Relaxed structures: Mg3Y3CuGe2

One point defect at a time was put into Mg3Y3CuGe2: Y vacancy; Cu-on-Y antisite; H interstitial. The perfect cell has 27 atoms. Its lattice was held, and the atoms relaxed.

Mg3Y3CuGe2 (P-62m), relaxed in PBEsol:
{"group": "P-62m", "cell": {"a": 7.168, "c": 4.231}, "sites": [["Cu", "1a", 0, 0, 0], ["Ge", "2d", "1/3", "2/3", 0.5], ["Mg", "3g", 0, 0.7588, 0.5], ["Y", "3f", 0, 0.4137, 0]]}

Mg3Y3CuGe2 (P-62m), relaxed in r2SCAN+D3(BJ)-ATM:
{"group": "P-62m", "cell": {"a": 7.184, "c": 4.269}, "sites": [["Cu", "1a", 0, 0, 0], ["Ge", "2d", "1/3", "2/3", 0.5], ["Mg", "3g", 0, 0.7594, 0.5], ["Y", "3f", 0, 0.414, 0]]}

A neutral Y vacancy in Mg3Y3CuGe2 (P-62m), 27-atom cell, relaxed in r2SCAN:
26
Lattice="7.2195 0 4.2828 -3.6098 6.2523 4.2828 -3.6098 -6.2523 4.2828" pbc="T T T"
Mg -1.727 0 2.152
Cu 0.062 0 4.242
Cu 6.964 0 4.23
Y -1.442 -2.567 4.273
Y 3.032 0 4.264
Y -1.442 2.567 4.273
Mg -2.657 -4.782 6.259
Mg -2.657 4.782 6.259
Ge 0.013 -4.091 6.448
Ge -3.584 -2.166 6.399
Ge 3.612 -2.07 6.435
Ge 3.612 2.07 6.435
Ge -3.584 2.166 6.399
Ge 0.013 4.091 6.448
Mg 0.857 -1.46 6.454
Mg 0.857 1.46 6.454
Mg -1.886 0 6.661
Y 2.086 -3.604 8.561
Y -1.519 -2.646 8.579
Cu 0.053 0 8.625
Y 3.056 0 8.604
Y -1.519 2.646 8.579
Y 2.086 3.604 8.561
Mg -1.885 0 10.505
Mg 0.915 -1.478 10.819
Mg 0.915 1.478 10.819

A neutral Y vacancy in Mg3Y3CuGe2 (P-62m), 27-atom cell, relaxed in PBEsol:
26
Lattice="7.1684 0 4.231 -3.5842 6.208 4.231 -3.5842 -6.208 4.231" pbc="T T T"
Mg -1.721 0 2.136
Y -1.43 -2.533 4.223
Cu 0.066 0 4.192
Y 3.015 0 4.209
Cu 6.887 0 4.175
Y -1.43 2.533 4.223
Mg -2.64 -4.751 6.174
Mg -2.64 4.751 6.174
Ge -3.56 -2.151 6.333
Ge -3.56 2.151 6.333
Ge 0.014 -4.064 6.357
Ge 3.586 -2.057 6.361
Mg 0.857 -1.45 6.372
Mg 0.857 1.45 6.372
Ge 3.586 2.057 6.361
Ge 0.014 4.064 6.357
Mg -1.863 0 6.583
Y 2.066 -3.576 8.459
Y -1.498 -2.635 8.472
Cu 0.065 0 8.521
Y 3.03 0 8.506
Y -1.498 2.635 8.472
Y 2.066 3.576 8.459
Mg -1.872 0 10.36
Mg 0.906 -1.47 10.7
Mg 0.906 1.47 10.7

A neutral Y vacancy in Mg3Y3CuGe2 (P-62m), 27-atom cell, relaxed in r2SCAN+D3(BJ)-ATM:
26
Lattice="7.184 0 4.2686 -3.592 6.2215 4.2686 -3.592 -6.2215 4.2686" pbc="T T T"
Mg -1.719 0 2.145
Cu 0.061 0 4.227
Y 3.016 0 4.249
Cu 6.929 0 4.215
Y -1.434 -2.555 4.258
Y -1.434 2.555 4.258
Mg -2.643 -4.76 6.238
Mg -2.643 4.76 6.238
Ge 0.013 -4.074 6.424
Ge -3.566 -2.153 6.379
Ge 3.595 -2.061 6.415
Mg 0.853 -1.453 6.43
Mg 0.853 1.453 6.43
Ge 3.595 2.061 6.415
Ge -3.566 2.153 6.379
Ge 0.013 4.074 6.424
Mg -1.874 0 6.639
Y 2.074 -3.583 8.534
Y 2.074 3.583 8.534
Y -1.512 -2.63 8.551
Cu 0.054 0 8.596
Y 3.041 0 8.577
Y -1.512 2.63 8.551
Mg -1.877 0 10.467
Mg 0.911 -1.47 10.785
Mg 0.911 1.47 10.785

A neutral Cu-on-Y antisite in Mg3Y3CuGe2 (P-62m), 27-atom cell, relaxed in r2SCAN:
27
Lattice="7.2195 0 4.2828 -3.6098 6.2523 4.2828 -3.6098 -6.2523 4.2828" pbc="T T T"
Mg 0.877 -1.489 2.104
Mg -1.726 0 2.104
Mg 0.877 1.489 2.104
Y 2.997 0 4.238
Y -1.47 -2.662 4.256
Cu -0.028 0 4.261
Y -1.47 2.662 4.256
Ge 0.013 -4.183 6.393
Ge -3.57 -2.15 6.351
Ge 3.62 -2.089 6.38
Mg 0.855 -1.49 6.385
Mg 0.855 1.49 6.385
Ge 3.62 2.089 6.38
Ge -3.57 2.15 6.351
Ge 0.013 4.183 6.393
Mg -1.844 0 6.538
Y 2.113 -3.635 8.519
Y -1.505 -2.583 8.538
Y 3.064 0 8.511
Y -1.505 2.583 8.538
Y 2.113 3.635 8.519
Cu -7.184 0 8.555
Cu 0.067 0 8.552
Cu -4.567 0 9.351
Mg -1.761 0 10.589
Mg 0.948 -1.47 10.734
Mg 0.948 1.47 10.734

A neutral Cu-on-Y antisite in Mg3Y3CuGe2 (P-62m), 27-atom cell, relaxed in PBEsol:
27
Lattice="7.1684 0 4.231 -3.5842 6.208 4.231 -3.5842 -6.208 4.231" pbc="T T T"
Mg 0.877 -1.479 2.077
Mg -1.716 0 2.08
Mg 0.877 1.479 2.077
Y -1.46 -2.627 4.207
Cu -0.027 0 4.211
Y 2.975 0 4.19
Y -1.46 2.627 4.207
Ge 0.008 -4.156 6.31
Ge -3.548 -2.13 6.287
Ge 3.594 -2.076 6.308
Mg 0.85 -1.483 6.309
Mg 0.85 1.483 6.309
Ge -3.548 2.13 6.287
Ge 3.594 2.076 6.308
Ge 0.008 4.156 6.31
Mg -1.832 0 6.472
Y 2.092 -3.609 8.419
Y -1.492 -2.567 8.438
Y 3.039 0 8.411
Y -1.492 2.567 8.438
Y 2.092 3.609 8.419
Cu -7.144 0 8.453
Cu 0.075 0 8.453
Cu -4.513 0 9.155
Mg -1.752 0 10.458
Mg 0.942 -1.461 10.614
Mg 0.942 1.461 10.614

A neutral Cu-on-Y antisite in Mg3Y3CuGe2 (P-62m), 27-atom cell, relaxed in r2SCAN+D3(BJ)-ATM:
27
Lattice="7.184 0 4.2686 -3.592 6.2215 4.2686 -3.592 -6.2215 4.2686" pbc="T T T"
Mg 0.876 -1.482 2.098
Mg -1.716 0 2.1
Mg 0.876 1.482 2.098
Y -1.463 -2.649 4.243
Cu -0.027 0 4.247
Y 2.984 0 4.227
Y -1.463 2.649 4.243
Ge -3.554 -2.136 6.334
Ge -3.554 2.136 6.334
Ge 0.012 -4.164 6.371
Ge 3.603 -2.08 6.361
Mg 0.85 -1.483 6.365
Mg 0.85 1.483 6.365
Ge 3.603 2.08 6.361
Ge 0.012 4.164 6.371
Mg -1.834 0 6.519
Y 2.101 -3.616 8.492
Y -1.498 -2.569 8.511
Cu -7.149 0 8.527
Cu 0.069 0 8.526
Y 3.051 0 8.486
Y -1.498 2.569 8.511
Y 2.101 3.616 8.492
Cu -4.552 0 9.28
Mg -1.753 0 10.553
Mg 0.944 -1.461 10.7
Mg 0.944 1.461 10.7

A neutral H interstitial in Mg3Y3CuGe2 (P-62m), 27-atom cell, relaxed in r2SCAN:
28
Lattice="7.2195 0 4.2828 -3.6098 6.2523 4.2828 -3.6098 -6.2523 4.2828" pbc="T T T"
Mg -1.681 0 2.031
Mg 0.925 -1.518 2.111
Mg 0.925 1.518 2.111
Y -1.433 -2.558 4.278
H -1.625 0 4.278
Cu 0.11 0 4.279
Y 3.014 0 4.267
Y -1.433 2.558 4.278
Ge 0.052 -4.168 6.425
Ge -3.544 -2.077 6.427
Ge 3.672 -2.071 6.422
Mg 0.924 -1.508 6.448
Mg 0.924 1.508 6.448
Ge -3.544 2.077 6.427
Ge 3.672 2.071 6.422
Ge 0.052 4.168 6.425
Mg -1.675 0 6.529
Cu -7.152 0 8.55
Y 2.177 -3.661 8.565
Y -1.431 -2.585 8.572
Y -4.179 0 8.572
Cu 0.072 0 8.586
Y 3.034 0 8.577
Y -1.431 2.585 8.572
Y 2.177 3.661 8.565
Mg 0.93 -1.508 10.714
Mg -1.682 0 10.712
Mg 0.93 1.508 10.714

A neutral H interstitial in Mg3Y3CuGe2 (P-62m), 27-atom cell, relaxed in PBEsol:
28
Lattice="7.1684 0 4.231 -3.5842 6.208 4.231 -3.5842 -6.208 4.231" pbc="T T T"
Mg -1.673 0 1.999
Y -1.425 -2.531 4.227
H -1.632 0 4.228
Cu 0.112 0 4.227
Y 2.994 0 4.213
Y -1.425 2.531 4.227
Mg -2.663 -4.699 6.316
Ge 0.052 -4.137 6.346
Ge 3.647 -2.057 6.343
Ge 3.647 2.057 6.343
Ge 0.052 4.137 6.346
Mg -2.663 4.699 6.316
Ge -3.52 -2.065 6.352
Mg 0.922 -1.498 6.369
Mg 0.922 1.498 6.369
Ge -3.52 2.065 6.352
Mg -1.669 0 6.459
Cu -7.101 0 8.444
Y 2.161 -3.633 8.459
Y -1.421 -2.569 8.47
Y -4.151 0 8.47
Cu 0.076 0 8.483
Y 3.021 0 8.473
Y -1.421 2.569 8.47
Y 2.161 3.633 8.459
Mg 0.927 -1.502 10.586
Mg -1.673 0 10.581
Mg 0.927 1.502 10.586

A neutral H interstitial in Mg3Y3CuGe2 (P-62m), 27-atom cell, relaxed in r2SCAN+D3(BJ)-ATM:
28
Lattice="7.184 0 4.2686 -3.592 6.2215 4.2686 -3.592 -6.2215 4.2686" pbc="T T T"
Mg -1.672 0 2.026
Mg 0.921 -1.51 2.105
Mg 0.921 1.51 2.105
Y -1.427 -2.547 4.264
H -1.62 0 4.265
Cu 0.112 0 4.265
Y 3.002 0 4.254
Y -1.427 2.547 4.264
Ge 0.052 -4.148 6.403
Ge -3.527 -2.068 6.405
Ge 3.654 -2.061 6.401
Mg 0.92 -1.5 6.426
Mg 0.92 1.5 6.426
Ge -3.527 2.068 6.405
Ge 3.654 2.061 6.401
Ge 0.052 4.148 6.403
Mg -1.667 0 6.506
Y 2.167 -3.643 8.536
Y -1.424 -2.573 8.544
Cu -7.117 0 8.522
Y -4.158 0 8.542
Y 3.018 0 8.548
Y -1.424 2.573 8.544
Y 2.167 3.643 8.536
Cu 0.071 0 8.556
Mg 0.925 -1.501 10.678
Mg -1.673 0 10.676
Mg 0.925 1.501 10.678
